Relaxed surfaces of Sc4SSe3Cl4 (Cmm2)

Miller indices refer to the conventional cell with roughly a = 7.5 Å, b = 10.6 Å, c = 7.5 Å. A slab's termination, or an adsorbate's site, needn't be the most stable one. Unless it was free, the lattice is the bulk crystal's, which may come from another functional.

A (001) slab (8 Cl, 2 S, 8 Sc and 6 Se atoms), relaxed in r2SCAN+D4 with the first 12 atoms held:
24
Lattice="6.4726 0 0 -2.1758 6.096 0 0 0 27.8316" pbc="T T F"
Se 3.236 0 11.053
Se -1.088 3.048 11.053
Sc 1.07 1.517 11.238
Sc 3.227 4.579 11.238
Cl 0 0 12.932
Cl 2.148 3.048 12.907
Cl 3.236 0 14.899
Cl -1.088 3.048 14.899
Sc 4.362 1.488 16.563
Sc -0.065 4.608 16.563
Se 2.148 3.048 16.753
S 0 0 16.887
Cl 3.236 0 7.443
Cl -1.088 3.048 7.443
Sc 4.361 1.488 9.114
Sc -0.064 4.608 9.114
Se 2.148 3.048 9.301
S 0 0 9.436
Se 3.236 0 18.502
Se -1.088 3.048 18.502
Sc 1.069 1.517 18.691
Sc 3.227 4.579 18.691
Cl 0 0 20.381
Cl 2.148 3.048 20.361

A (100) slab (16 Cl, 4 S, 16 Sc and 12 Se atoms), relaxed in r2SCAN+D4:
48
Lattice="7.4495 0 0 0 10.5809 0 0 0 29.8163" pbc="T T F"
Se 7.105 8.336 6.954
Cl 7.095 2.246 7.083
Sc 0.355 10.556 7.716
Cl 2.402 0.012 9.046
Se 6.608 5.25 9.221
Sc 6.358 7.842 9.345
Cl 2.884 5.264 9.438
Sc 6.362 2.734 9.487
S 6.364 0.048 9.627
Sc 1.182 5.3 11.018
Se 0.874 2.645 11.15
Se 0.859 7.947 11.097
Cl 4.682 7.927 11.198
Sc 0.944 10.577 11.226
Cl 4.682 2.688 11.258
Cl 2.689 0.012 12.997
Cl 2.762 5.297 13.04
S 6.746 5.295 13.018
Sc 6.381 7.838 13.025
Se 6.548 0.007 13.112
Sc 6.395 2.751 13.104
Cl 4.717 2.648 14.93
Se 0.888 2.654 14.931
Sc 1.074 5.301 14.856
Se 0.888 7.945 14.885
Cl 4.717 7.939 14.886
Sc 1.074 0.01 14.961
Se 6.548 5.298 16.704
Sc 6.395 8.042 16.713
Cl 2.762 0.006 16.776
S 6.746 0.005 16.798
Sc 6.381 2.547 16.792
Cl 2.689 5.303 16.819
Cl 4.682 2.636 18.618
Sc 0.944 5.287 18.591
Cl 4.682 7.978 18.559
Se 0.859 2.656 18.719
Se 0.874 7.935 18.666
Sc 1.182 0.009 18.799
S 6.364 5.338 20.189
Sc 6.362 8.024 20.33
Cl 2.884 10.555 20.378
Sc 6.358 2.552 20.471
Se 6.608 10.541 20.596
Cl 2.402 5.303 20.77
Sc 0.355 5.266 22.1
Cl 7.095 7.536 22.733
Se 7.105 3.045 22.862

A (011) slab (16 Cl, 4 S, 16 Sc and 12 Se atoms), relaxed in r2SCAN+D4 with the first 16 atoms held:
48
Lattice="7.4582 0 0 0 12.9403 0 0 0 27.0042" pbc="T T F"
Sc 0 10.214 11.827
Sc 3.729 10.112 11.9
Sc 1.856 0.609 12.078
Sc 5.602 0.609 12.078
Cl 3.729 1.569 13.442
Se 1.865 11.28 13.45
Se 5.594 11.28 13.45
Cl 0 1.584 13.463
Cl 1.865 4.879 13.549
Cl 5.594 4.879 13.549
Se 0 8.109 13.541
S 3.729 8.186 13.651
Sc 0 5.786 14.945
Sc 3.729 5.889 14.873
Sc 1.873 9.223 15.124
Sc 5.586 9.223 15.124
Se 0 3.651 7.259
S 3.729 3.662 7.424
Cl 1.861 0.407 7.491
Cl 5.597 0.407 7.491
Sc 3.729 1.531 8.719
Sc 0 1.456 8.77
Sc 1.878 4.654 8.781
Sc 5.58 4.654 8.781
Cl 0 6.089 9.725
Cl 3.729 6.158 9.661
Se 1.86 2.664 10.376
Se 5.598 2.664 10.376
Cl 1.863 9.227 10.483
Cl 5.595 9.227 10.483
Se 3.729 12.43 10.522
S 0 12.519 10.623
Se 3.729 3.783 16.519
Se 1.866 6.918 16.506
Se 5.592 6.918 16.506
Cl 0 10.146 16.515
Cl 3.729 10.16 16.531
S 0 3.859 16.641
Cl 1.854 0.348 16.747
Cl 5.604 0.348 16.747
Sc 0 1.704 17.809
Sc 3.729 1.634 17.867
Sc 1.855 4.798 18.233
Sc 5.603 4.798 18.233
Se 1.855 2.479 19.489
Se 5.603 2.479 19.489
Cl 0 5.805 19.571
Cl 3.729 5.785 19.559

A (021) slab (12 Cl, 3 S, 12 Sc and 9 Se atoms), relaxed in r2SCAN+D4 with the first 12 atoms held:
36
Lattice="7.4582 0 0 -3.7291 9.1369 0 0 0 26.6969" pbc="T T F"
Se 0 8.421 11.763
S 3.729 8.53 11.841
Cl -1.865 5.379 12.847
Cl 1.865 5.379 12.847
Sc 1.856 0.862 12.884
Sc 5.602 0.862 12.884
Sc 3.729 6.772 13.759
Cl 0 2.243 13.865
Cl 3.729 2.222 13.85
Sc 0 6.699 13.862
Se -1.865 8.317 14.934
Se 1.865 8.317 14.934
Se 0 2.214 7.351
S 3.729 2.278 7.505
Sc 1.877 3.643 8.479
Sc 5.581 3.643 8.479
Cl -1.866 8.382 8.567
Cl 1.866 8.382 8.567
Cl 0 5.296 8.934
Cl 3.729 5.335 8.873
Sc 3.729 0.669 9.418
Sc 0 0.608 9.489
Se 1.857 2.264 10.623
Se 5.601 2.264 10.623
Se 3.729 5.346 16.011
S 0 5.459 16.101
Sc -1.855 6.879 17.271
Sc 1.855 6.879 17.271
Cl 1.854 2.175 17.394
Cl 5.604 2.175 17.394
Sc 0 3.814 17.922
Sc 3.729 3.768 18.002
Cl 3.729 8.229 18.223
Cl 0 8.254 18.23
Se -1.854 5.114 19.238
Se 1.854 5.114 19.238
